Relaxed structures: Pmmn Cu3Sn(001) on I-42d CdGeAs2(110)

2 cells of Cu3Sn(001) on 1 of CdGeAs2(110), with [1-10] along [1-11]; the film is strained by +3.2% and −1.6% in the plane and −0.8% along its normal. The learned potential PET-MAD placed the film on the substrate, for up to three pairs of terminations. DFT then relaxed up to 6 Å on each side of the interface, with the rest of the substrate held and the rest of the film rigid, and the same atoms of each slab alone.

The interface (22 As, 11 Cd, 36 Cu, 11 Ge and 12 Sn atoms), relaxed in r2SCAN+rVV10:
92
Lattice="7.0349 0 0 -1.9855 6.7489 0 0 0 50.4" pbc="T T F"
As 2.595 6.119 7.216
As -0.196 2.528 7.636
Ge 6.551 0.163 8.143
Cd 2.204 3.675 8.09
As -0.9 5.865 9.639
Ge 6.009 3.418 9.748
Cd 1.619 6.717 9.659
As 3.709 2.598 9.936
As 0.17 2.644 11.76
Cd 0.008 0.012 11.897
Ge 2.498 3.364 11.896
As 2.589 5.811 11.978
As 3.58 2.434 13.867
Ge 3.517 0 13.988
Cd -0.993 3.374 13.988
As -0.786 6.002 14.109
As 2.732 6.002 15.974
Ge 0 0 16.095
Cd 2.525 3.374 16.095
As 0.062 2.434 16.216
As -0.93 5.809 18.082
Cd 3.517 0 18.203
Ge -0.993 3.374 18.203
As 3.725 2.628 18.323
As 0.207 2.628 20.189
Cd 0 0 20.31
Ge 2.525 3.374 20.31
As 2.587 5.809 20.43
As 3.58 2.434 22.296
Ge 3.517 0 22.417
Cd -0.993 3.374 22.417
As -0.786 6.002 22.538
As 2.767 5.951 24.337
Ge 0.003 0.017 24.54
As 0.073 2.448 24.596
Cd 2.566 3.324 24.599
Cd 3.442 0.087 26.377
Ge 5.972 3.401 26.518
As -0.974 5.85 26.585
As 3.693 2.637 26.899
As 0.246 2.591 28.41
As 2.62 5.788 28.509
Ge 2.563 3.389 29.048
Cd -1.894 6.664 29.026
Sn 5.997 3.396 30.587
Sn 1.401 6.736 30.619
Cu 3.752 5.081 30.82
Cu 1.195 1.638 30.951
Cu 3.543 2.565 31.248
Cu 5.835 0.848 31.498
Cu -0.94 5.898 31.46
Cu 1.351 4.19 31.558
Cu 2.571 5.917 32.927
Cu 2.377 0.817 33.012
Cu 0.004 2.576 32.954
Cu 4.827 4.21 32.96
Cu 4.68 1.715 33.588
Cu 0.168 5.081 33.647
Sn 6.965 0.009 33.801
Sn 2.463 3.356 33.807
Sn 5.982 3.357 35.321
Sn 1.492 6.735 35.327
Cu 3.727 5.054 35.542
Cu 1.205 1.677 35.557
Cu 5.871 0.817 36.187
Cu 3.585 2.528 36.186
Cu 1.361 4.192 36.187
Cu -0.925 5.902 36.186
Cu 2.355 0.817 37.671
Cu 0.069 2.529 37.671
Cu 4.879 4.192 37.671
Cu 2.593 5.903 37.671
Cu 4.729 1.673 38.35
Cu 0.218 5.047 38.35
Sn 2.474 3.361 38.521
Sn 4.998 6.735 38.521
Sn 5.991 3.36 40.049
Sn 1.48 6.735 40.049
Cu 1.209 1.673 40.258
Cu 3.734 5.047 40.258
Cu 5.914 0.785 40.861
Cu 3.543 2.559 40.862
Cu 1.404 4.159 40.861
Cu -0.967 5.934 40.862
Cu 2.361 0.816 42.39
Cu 0.063 2.531 42.389
Cu 4.886 4.19 42.39
Cu 2.588 5.905 42.389
Cu 4.731 1.674 42.854
Cu 0.221 5.048 42.854
Sn 2.472 3.363 43.286
Sn 4.996 6.738 43.286

The strained slab of Pmmn Cu3Sn(001) alone (36 Cu and 12 Sn atoms), relaxed in r2SCAN+rVV10:
48
Lattice="7.0349 0 0 -1.9855 6.7489 0 0 0 25.92" pbc="T T F"
Sn 3.42 0.019 6.617
Sn 5.944 3.394 6.617
Cu 1.165 1.706 7.05
Cu 3.69 5.081 7.05
Cu 5.824 0.852 7.513
Cu 3.54 2.561 7.513
Cu 1.313 4.227 7.513
Cu -0.97 5.935 7.513
Cu 2.356 0.815 9.036
Cu -0.027 2.598 9.036
Cu 4.881 4.189 9.036
Cu 2.497 5.973 9.036
Cu 4.682 1.706 9.668
Cu 0.172 5.08 9.668
Sn 6.937 0.019 9.814
Sn 2.427 3.394 9.814
Sn 3.42 0.019 11.403
Sn 5.945 3.393 11.403
Cu 1.165 1.706 11.531
Cu 3.69 5.08 11.531
Cu 5.825 0.851 12.198
Cu 3.539 2.561 12.198
Cu 1.314 4.226 12.198
Cu -0.971 5.936 12.198
Cu 2.308 0.851 13.682
Cu 0.023 2.562 13.682
Cu 4.833 4.225 13.682
Cu 2.547 5.937 13.682
Cu 4.682 1.706 14.361
Cu 0.172 5.081 14.361
Sn 6.938 0.02 14.532
Sn 2.428 3.395 14.532
Sn 3.42 0.019 16.06
Sn 5.944 3.394 16.06
Cu 1.163 1.707 16.269
Cu 3.688 5.081 16.269
Cu 5.868 0.819 16.872
Cu 3.497 2.593 16.873
Cu 1.358 4.193 16.872
Cu -1.013 5.968 16.873
Cu 2.315 0.849 18.401
Cu 0.017 2.565 18.4
Cu 4.84 4.224 18.401
Cu 2.542 5.939 18.4
Cu 4.685 1.708 18.866
Cu 0.174 5.082 18.866
Sn 6.936 0.023 19.298
Sn 2.425 3.397 19.298
